Relaxed structures: F-43m GaAs(111)B on P63/mmc SrIn2P2(0001)

4 cells of GaAs(111)B on 4 of SrIn2P2(0001), with [01-1] along [11-20]; the film is strained by +2.8% and +2.8% in the plane and −1.1% along its normal. The learned potential PET-MAD placed the film on the substrate, for up to three pairs of terminations. DFT then relaxed up to 6 Å on each side of the interface, with the rest of the substrate held and the rest of the film rigid, and the same atoms of each slab alone.

The interface (28 As, 28 Ga, 24 In, 24 P and 12 Sr atoms), relaxed in r2SCAN+rVV10:
116
Lattice="8.2152 0 0 -4.1076 7.1145 0 0 0 60.48" pbc="T T F"
In 2.053 1.188 7.075
In 6.161 1.188 7.075
In 0 4.745 7.075
In 4.107 4.745 7.075
P 0 2.374 8.287
P 4.108 2.374 8.287
P -2.054 5.932 8.287
P 2.054 5.932 8.287
Sr 0 0.002 10.215
Sr 4.108 0.002 10.215
Sr -2.054 3.559 10.215
Sr 2.054 3.559 10.215
P 2.054 1.186 12.198
P 6.161 1.186 12.198
P 0 4.743 12.198
P 4.108 4.743 12.198
In 0 2.372 13.332
In 4.108 2.372 13.332
In -2.054 5.929 13.332
In 2.054 5.929 13.332
In 0 2.372 16.111
In 4.108 2.372 16.111
In -2.054 5.929 16.111
In 2.054 5.929 16.111
P 2.054 1.186 17.245
P 6.161 1.186 17.245
P 0 4.743 17.245
P 4.108 4.743 17.245
Sr 0 0 19.192
Sr 4.108 0 19.192
Sr -2.054 3.557 19.192
Sr 2.054 3.557 19.192
P 0 2.372 21.138
P 4.108 2.372 21.138
P -2.054 5.929 21.138
P 2.054 5.929 21.138
In 2.054 1.186 22.272
In 6.161 1.186 22.272
In 0 4.743 22.272
In 4.108 4.743 22.272
In 2.054 1.186 25.051
In 6.161 1.186 25.051
In 0 4.743 25.051
In 4.108 4.743 25.051
P 0 2.372 26.186
P 4.108 2.372 26.186
P -2.054 5.929 26.186
P 2.054 5.929 26.186
Sr 4.087 0.011 28.051
Sr -2.047 3.553 28.118
Sr 2.05 3.586 28.09
Sr 4.081 7.103 28.09
P 6.113 1.125 30.09
P 1.982 1.226 30.075
P 0.027 4.814 30.09
P 4.132 4.728 30.152
In 4.036 2.3 31.177
In -0.074 2.413 31.179
In 2.07 5.918 31.184
In -2.029 6.024 31.177
Ga -2.047 3.55 32.761
As 2.086 5.906 33.824
As 0.125 2.296 33.912
As 4.083 2.312 33.889
As -2.019 5.973 33.889
Ga 4.14 4.72 34.646
Ga 6.237 1.11 34.696
Ga 0.099 4.709 34.696
Ga 2.132 1.136 34.827
As 6.176 1.169 37.142
As 0.017 4.73 37.142
As 4.127 4.726 37.114
As 2.075 1.168 37.238
Ga -2.033 3.54 37.94
Ga 2.075 3.54 37.94
Ga -4.087 7.097 37.94
Ga 0.021 7.097 37.94
As -2.033 3.54 40.389
As 2.075 3.54 40.389
As -4.087 7.097 40.389
As 0.021 7.097 40.389
Ga 0.021 2.354 41.165
Ga 4.128 2.354 41.165
Ga -2.033 5.911 41.165
Ga 2.075 5.911 41.165
As 0.021 2.354 43.614
As 4.128 2.354 43.614
As -2.033 5.911 43.614
As 2.075 5.911 43.614
Ga 2.075 1.168 44.39
Ga 6.182 1.168 44.39
Ga 0.021 4.725 44.39
Ga 4.128 4.725 44.39
As 2.075 1.168 46.839
As 6.182 1.168 46.839
As 0.021 4.726 46.839
As 4.128 4.726 46.839
Ga -2.033 3.54 47.615
Ga 2.075 3.54 47.615
Ga -4.087 7.097 47.615
Ga 0.021 7.097 47.615
As -2.027 3.539 50.058
As 2.072 3.539 50.059
As -4.086 7.095 50.055
As 0.021 7.09 50.059
Ga 4.131 2.352 50.811
Ga 0.023 2.354 50.879
Ga -2.029 5.906 50.879
Ga 2.072 5.907 50.881
As 4.126 2.348 53.307
Ga 1.913 1.069 53.441
Ga 6.342 1.068 53.442
As 0.018 2.591 53.366
Ga 4.125 4.904 53.439
As -1.826 5.784 53.367
As 1.862 5.785 53.367

The strained slab of F-43m GaAs(111)B alone (28 As and 28 Ga atoms), relaxed in r2SCAN+rVV10:
56
Lattice="8.2152 0 0 -4.1076 7.1145 0 0 0 34.56" pbc="T T F"
Ga 6.139 3.565 6.921
As 2.058 5.918 7.855
As -0.141 2.445 8.136
As 4.223 2.427 8.137
As -2.051 5.79 8.139
Ga 2.042 1.186 8.564
Ga 6.158 1.008 8.96
Ga 0.146 4.822 8.961
Ga 3.968 4.815 8.966
As 2.052 1.177 11.167
As 6.164 1.169 11.388
As 0.007 4.733 11.389
As 4.106 4.734 11.395
Ga 2.059 3.544 12.104
Ga 6.166 3.544 12.104
Ga 0.005 7.101 12.104
Ga 4.112 7.101 12.104
As 2.059 3.544 14.553
As 6.166 3.544 14.553
As 0.005 7.101 14.553
As 4.112 7.101 14.553
Ga 0.005 2.358 15.329
Ga 4.112 2.358 15.329
Ga -2.049 5.915 15.329
Ga 2.059 5.915 15.329
As 0.005 2.358 17.778
As 4.112 2.358 17.778
As -2.049 5.915 17.778
As 2.059 5.915 17.778
Ga 2.059 1.172 18.554
Ga 6.166 1.172 18.554
Ga 0.005 4.729 18.554
Ga 4.112 4.729 18.554
As 2.059 1.172 21.004
As 6.166 1.172 21.004
As 0.005 4.73 21.004
As 4.112 4.73 21.004
Ga 2.059 3.544 21.779
Ga 6.166 3.544 21.779
Ga 0.005 7.101 21.779
Ga 4.112 7.101 21.779
As -2.043 3.543 24.223
As 2.056 3.543 24.223
As 0.005 7.094 24.223
As 4.113 7.099 24.22
Ga 0.007 2.358 25.044
Ga 4.115 2.356 24.975
Ga -2.045 5.91 25.043
Ga 2.056 5.911 25.045
As 4.11 2.352 27.471
As 0.002 2.595 27.531
As -1.842 5.788 27.531
As 1.846 5.789 27.532
Ga 1.897 1.074 27.605
Ga 6.326 1.072 27.606
Ga 4.109 4.908 27.603

The interface (28 As, 28 Ga, 24 In, 24 P and 12 Sr atoms), relaxed in r2SCAN+rVV10:
116
Lattice="8.2152 0 0 -4.1076 7.1145 0 0 0 64" pbc="T T F"
In 2.053 1.188 7.351
In 6.161 1.188 7.351
In 0 4.745 7.351
In 4.107 4.745 7.351
P 0 2.374 8.563
P 4.108 2.374 8.563
P -2.054 5.932 8.563
P 2.054 5.932 8.563
Sr 0 0.002 10.49
Sr 4.108 0.002 10.49
Sr -2.054 3.559 10.49
Sr 2.054 3.559 10.49
P 2.054 1.186 12.473
P 6.161 1.186 12.473
P 0 4.743 12.473
P 4.108 4.743 12.473
In 0 2.372 13.608
In 4.108 2.372 13.608
In -2.054 5.929 13.608
In 2.054 5.929 13.608
In 0 2.372 16.387
In 4.108 2.372 16.387
In -2.054 5.929 16.387
In 2.054 5.929 16.387
P 2.054 1.186 17.521
P 6.161 1.186 17.521
P 0 4.743 17.521
P 4.108 4.743 17.521
Sr 0 0 19.467
Sr 4.108 0 19.467
Sr -2.054 3.557 19.467
Sr 2.054 3.557 19.467
P 0 2.372 21.413
P 4.108 2.372 21.413
P -2.054 5.929 21.413
P 2.054 5.929 21.413
In 2.054 1.186 22.548
In 6.161 1.186 22.548
In 0 4.743 22.548
In 4.108 4.743 22.548
In 2.054 1.186 25.327
In 6.161 1.186 25.327
In 0 4.743 25.327
In 4.108 4.743 25.327
P 0 2.372 26.461
P 4.108 2.372 26.461
P -2.054 5.929 26.461
P 2.054 5.929 26.461
Sr 4.081 0.001 28.38
Sr -2.067 3.585 28.384
Sr -4.094 7.107 28.389
Sr 2.035 3.566 28.453
P 6.16 1.195 30.271
P 2.039 1.058 30.413
P 4.191 4.807 30.416
P -0.188 4.853 30.431
In 0.034 2.428 31.262
In 4.065 2.379 31.258
In 2.007 5.894 31.259
In -2.171 5.942 32.226
As 0.015 2.422 33.834
As 4.141 2.403 33.831
As 2.067 5.94 33.834
Ga -3.985 7.105 34.305
Ga -2.014 3.745 34.357
Ga 4.104 0.019 34.454
Ga 2.066 3.575 34.551
As 0.075 0.013 36.81
As -2.026 3.631 36.846
As 4.122 0.03 36.912
As 2.083 3.599 36.989
Ga 6.222 1.232 37.625
Ga 2.072 1.216 37.684
Ga 0.014 4.784 37.687
Ga 4.152 4.796 37.68
As 2.079 1.241 40.133
As 6.187 1.241 40.133
As 0.025 4.798 40.133
As 4.133 4.798 40.133
Ga 0.025 2.426 40.909
Ga 4.133 2.426 40.909
Ga -2.028 5.984 40.909
Ga 2.079 5.984 40.909
As 0.025 2.426 43.358
As 4.133 2.426 43.358
As -2.029 5.984 43.358
As 2.079 5.984 43.358
Ga 0.025 0.055 44.134
Ga 4.133 0.055 44.134
Ga -2.028 3.612 44.134
Ga 2.079 3.612 44.134
As 0.025 0.055 46.583
As 4.133 0.055 46.583
As -2.029 3.612 46.583
As 2.079 3.612 46.583
Ga 2.079 1.24 47.359
Ga 6.187 1.24 47.359
Ga 0.025 4.798 47.359
Ga 4.133 4.798 47.359
As 2.079 1.241 49.808
As 6.187 1.241 49.808
As 0.025 4.798 49.808
As 4.133 4.798 49.808
Ga 0.026 2.424 50.559
Ga 4.133 2.426 50.556
Ga -2.032 5.985 50.562
Ga 2.08 5.984 50.555
As 0.031 2.295 53.088
As 4.137 2.421 53.129
As -2.132 6.04 53.095
As 2.19 6.042 53.079
Ga -1.952 3.644 53.407
Ga 2.013 3.649 53.398
Ga 0.032 7.083 53.407
Ga 0.025 0.049 54.345
As 8.164 0.042 56.609

The strained slab of F-43m GaAs(111)B alone (28 As and 28 Ga atoms), relaxed in r2SCAN+rVV10:
56
Lattice="8.2152 0 0 -4.1076 7.1145 0 0 0 38.4" pbc="T T F"
As -0.121 2.5 7.653
As 3.873 2.51 7.653
As 1.884 5.974 7.653
Ga 4.422 0.388 8.694
Ga 7.543 0.391 8.701
Ga 5.985 3.096 8.694
Ga 1.873 3.664 8.691
As 3.894 0.092 11.079
As 8.063 0.09 11.085
As 1.869 3.667 11.128
As 5.977 3.701 11.079
Ga 5.976 1.295 11.847
Ga 1.87 1.317 11.86
Ga -0.168 4.843 11.86
Ga 3.904 4.841 11.86
As 1.864 1.298 14.318
As 5.971 1.298 14.318
As -0.19 4.855 14.318
As 3.917 4.855 14.318
Ga -0.19 2.483 15.094
Ga 3.918 2.483 15.094
Ga -2.244 6.04 15.094
Ga 1.864 6.04 15.094
As -0.19 2.483 17.543
As 3.917 2.483 17.543
As -2.244 6.041 17.543
As 1.864 6.041 17.543
Ga 3.918 0.112 18.319
Ga 8.025 0.112 18.319
Ga 1.864 3.669 18.319
Ga 5.971 3.669 18.319
As 3.917 0.112 20.768
As 8.025 0.112 20.768
As 1.864 3.669 20.768
As 5.971 3.669 20.768
Ga 1.864 1.298 21.544
Ga 5.971 1.298 21.544
Ga -0.19 4.855 21.544
Ga 3.918 4.855 21.544
As 1.864 1.298 23.993
As 5.971 1.298 23.993
As -0.19 4.855 23.993
As 3.917 4.855 23.993
Ga -0.19 2.481 24.744
Ga 3.917 2.483 24.741
Ga -2.247 6.042 24.747
Ga 1.864 6.042 24.74
As -0.184 2.352 27.273
As 3.922 2.478 27.314
As -2.348 6.097 27.28
As 1.975 6.099 27.264
Ga 3.925 0.025 27.592
Ga 1.798 3.706 27.583
Ga 6.048 3.701 27.592
Ga 8.025 0.106 28.53
As 7.949 0.099 30.794
